Relaxed structures: Sc2Ir6B

In Sc2Ir6B, one Sc atom in 8 was replaced by Ti, Y or Nb. All runs used one cell of 36 atoms, in which the atoms and the lattice relaxed.

Sc2Ir6B (Fm-3m), relaxed in N12 (VASP):
{"group": "Fm-3m", "cell": {"a": 7.981}, "sites": [["B", "4a", 0, 0, 0], ["Ir", "24e", 0, 0, 0.2595], ["Sc", "8c", 0.25, 0.25, 0.25]]}

Sc2Ir6B (Fm-3m), relaxed in r2SCAN+SOC (our DFT code):
{"group": "Fm-3m", "cell": {"a": 8.009}, "sites": [["B", "4a", 0, 0, 0], ["Ir", "24e", 0, 0, 0.259], ["Sc", "8c", 0.25, 0.25, 0.25]]}

Ti substituting for Sc in Sc2Ir6B (Fm-3m), 1 in 8, relaxed in r2SCAN (our DFT code):
{"group": "P-43m", "cell": {"a": 7.996}, "sites": [["B", "4e", 0.2515, 0.2515, 0.7485], ["Ir", "12i", 0.0079, 0.2466, 0.2466], ["Ir", "12i", 0.2492, 0.2492, 0.4902], ["Sc", "1b", 0.5, 0.5, 0.5], ["Sc", "3c", 0, 0.5, 0.5], ["Sc", "3d", 0, 0, 0.5], ["Ti", "1a", 0, 0, 0]]}

Ti substituting for Sc in Sc2Ir6B (Fm-3m), 1 in 8, relaxed in PBEsol (our DFT code):
{"group": "P-43m", "cell": {"a": 7.958}, "sites": [["B", "4e", 0.2515, 0.2515, 0.7485], ["Ir", "12i", 0.0082, 0.2467, 0.2467], ["Ir", "12i", 0.2492, 0.2492, 0.4898], ["Sc", "1b", 0.5, 0.5, 0.5], ["Sc", "3c", 0, 0.5, 0.5], ["Sc", "3d", 0, 0, 0.5], ["Ti", "1a", 0, 0, 0]]}

Ti substituting for Sc in Sc2Ir6B (Fm-3m), 1 in 8, relaxed in N12 (VASP):
{"group": "P-43m", "cell": {"a": 7.967}, "sites": [["B", "4e", 0.2513, 0.2513, 0.7487], ["Ir", "12i", 0.0086, 0.2468, 0.2468], ["Ir", "12i", 0.2493, 0.2493, 0.4898], ["Sc", "1b", 0.5, 0.5, 0.5], ["Sc", "3c", 0, 0.5, 0.5], ["Sc", "3d", 0, 0, 0.5], ["Ti", "1a", 0, 0, 0]]}

Ti substituting for Sc in Sc2Ir6B (Fm-3m), 1 in 8, relaxed in r2SCAN+SOC (our DFT code):
{"group": "P-43m", "cell": {"a": 7.994}, "sites": [["B", "4e", 0.2516, 0.2516, 0.7484], ["Ir", "12i", 0.0079, 0.2466, 0.2466], ["Ir", "12i", 0.2492, 0.2492, 0.4901], ["Sc", "1b", 0.5, 0.5, 0.5], ["Sc", "3c", 0, 0.5, 0.5], ["Sc", "3d", 0, 0, 0.5], ["Ti", "1a", 0, 0, 0]]}

Ti substituting for Sc in Sc2Ir6B (Fm-3m), 1 in 8, relaxed in HSE06 (our DFT code):
{"group": "P-43m", "cell": {"a": 7.965}, "sites": [["B", "4e", 0.2514, 0.2514, 0.7486], ["Ir", "12i", 0.0075, 0.2465, 0.2465], ["Ir", "12i", 0.2492, 0.2492, 0.4907], ["Sc", "1b", 0.5, 0.5, 0.5], ["Sc", "3c", 0, 0.5, 0.5], ["Sc", "3d", 0, 0, 0.5], ["Ti", "1a", 0, 0, 0]]}

Y substituting for Sc in Sc2Ir6B (Fm-3m), 1 in 8, relaxed in r2SCAN (our DFT code):
{"group": "P-43m", "cell": {"a": 8.036}, "sites": [["B", "4e", 0.249, 0.249, 0.751], ["Ir", "12i", 0.0099, 0.2538, 0.2538], ["Ir", "12i", 0.2509, 0.2509, 0.4919], ["Sc", "1b", 0.5, 0.5, 0.5], ["Sc", "3c", 0, 0.5, 0.5], ["Sc", "3d", 0, 0, 0.5], ["Y", "1a", 0, 0, 0]]}

Y substituting for Sc in Sc2Ir6B (Fm-3m), 1 in 8, relaxed in PBEsol (our DFT code):
{"group": "P-43m", "cell": {"a": 7.995}, "sites": [["B", "4e", 0.249, 0.249, 0.751], ["Ir", "12i", 0.0102, 0.2536, 0.2536], ["Ir", "12i", 0.2509, 0.2509, 0.4916], ["Sc", "1b", 0.5, 0.5, 0.5], ["Sc", "3c", 0, 0.5, 0.5], ["Sc", "3d", 0, 0, 0.5], ["Y", "1a", 0, 0, 0]]}

Y substituting for Sc in Sc2Ir6B (Fm-3m), 1 in 8, relaxed in N12 (VASP):
{"group": "P-43m", "cell": {"a": 8.005}, "sites": [["B", "4e", 0.2492, 0.2492, 0.7508], ["Ir", "12i", 0.0102, 0.2537, 0.2537], ["Ir", "12i", 0.2508, 0.2508, 0.4913], ["Sc", "1b", 0.5, 0.5, 0.5], ["Sc", "3c", 0, 0.5, 0.5], ["Sc", "3d", 0, 0, 0.5], ["Y", "1a", 0, 0, 0]]}

Y substituting for Sc in Sc2Ir6B (Fm-3m), 1 in 8, relaxed in r2SCAN+SOC (our DFT code):
{"group": "P-43m", "cell": {"a": 8.033}, "sites": [["B", "4e", 0.2488, 0.2488, 0.7512], ["Ir", "12i", 0.01, 0.2538, 0.2538], ["Ir", "12i", 0.2509, 0.2509, 0.492], ["Sc", "1b", 0.5, 0.5, 0.5], ["Sc", "3c", 0, 0.5, 0.5], ["Sc", "3d", 0, 0, 0.5], ["Y", "1a", 0, 0, 0]]}

Y substituting for Sc in Sc2Ir6B (Fm-3m), 1 in 8, relaxed in HSE06 (our DFT code):
{"group": "P-43m", "cell": {"a": 8.005}, "sites": [["B", "4e", 0.2492, 0.2492, 0.7508], ["Ir", "12i", 0.0092, 0.2536, 0.2536], ["Ir", "12i", 0.2508, 0.2508, 0.4922], ["Sc", "1b", 0.5, 0.5, 0.5], ["Sc", "3c", 0, 0.5, 0.5], ["Sc", "3d", 0, 0, 0.5], ["Y", "1a", 0, 0, 0]]}

Nb substituting for Sc in Sc2Ir6B (Fm-3m), 1 in 8, relaxed in r2SCAN (our DFT code):
{"group": "P-43m", "cell": {"a": 8.005}, "sites": [["B", "4e", 0.2522, 0.2522, 0.7478], ["Ir", "12i", 0.0075, 0.2469, 0.2469], ["Ir", "12i", 0.2492, 0.2492, 0.4902], ["Nb", "1a", 0, 0, 0], ["Sc", "1b", 0.5, 0.5, 0.5], ["Sc", "3c", 0, 0.5, 0.5], ["Sc", "3d", 0, 0, 0.5]]}

Nb substituting for Sc in Sc2Ir6B (Fm-3m), 1 in 8, relaxed in PBEsol (our DFT code):
{"group": "P-43m", "cell": {"a": 7.967}, "sites": [["B", "4e", 0.2521, 0.2521, 0.7479], ["Ir", "12i", 0.0079, 0.247, 0.247], ["Ir", "12i", 0.2493, 0.2493, 0.4899], ["Nb", "1a", 0, 0, 0], ["Sc", "1b", 0.5, 0.5, 0.5], ["Sc", "3c", 0, 0.5, 0.5], ["Sc", "3d", 0, 0, 0.5]]}

Nb substituting for Sc in Sc2Ir6B (Fm-3m), 1 in 8, relaxed in N12 (VASP):
{"group": "P-43m", "cell": {"a": 7.976}, "sites": [["B", "4e", 0.2519, 0.2519, 0.7481], ["Ir", "12i", 0.0083, 0.2471, 0.2471], ["Ir", "12i", 0.2494, 0.2494, 0.4898], ["Nb", "1a", 0, 0, 0], ["Sc", "1b", 0.5, 0.5, 0.5], ["Sc", "3c", 0, 0.5, 0.5], ["Sc", "3d", 0, 0, 0.5]]}

Nb substituting for Sc in Sc2Ir6B (Fm-3m), 1 in 8, relaxed in r2SCAN+SOC (our DFT code):
{"group": "P-43m", "cell": {"a": 8.002}, "sites": [["B", "4e", 0.2522, 0.2522, 0.7478], ["Ir", "12i", 0.0076, 0.2469, 0.2469], ["Ir", "12i", 0.2493, 0.2493, 0.4901], ["Nb", "1a", 0, 0, 0], ["Sc", "1b", 0.5, 0.5, 0.5], ["Sc", "3c", 0, 0.5, 0.5], ["Sc", "3d", 0, 0, 0.5]]}

Nb substituting for Sc in Sc2Ir6B (Fm-3m), 1 in 8, relaxed in HSE06 (our DFT code):
{"group": "P-43m", "cell": {"a": 7.973}, "sites": [["B", "4e", 0.2521, 0.2521, 0.7479], ["Ir", "12i", 0.0071, 0.2466, 0.2466], ["Ir", "12i", 0.2493, 0.2493, 0.4907], ["Nb", "1a", 0, 0, 0], ["Sc", "1b", 0.5, 0.5, 0.5], ["Sc", "3c", 0, 0.5, 0.5], ["Sc", "3d", 0, 0, 0.5]]}
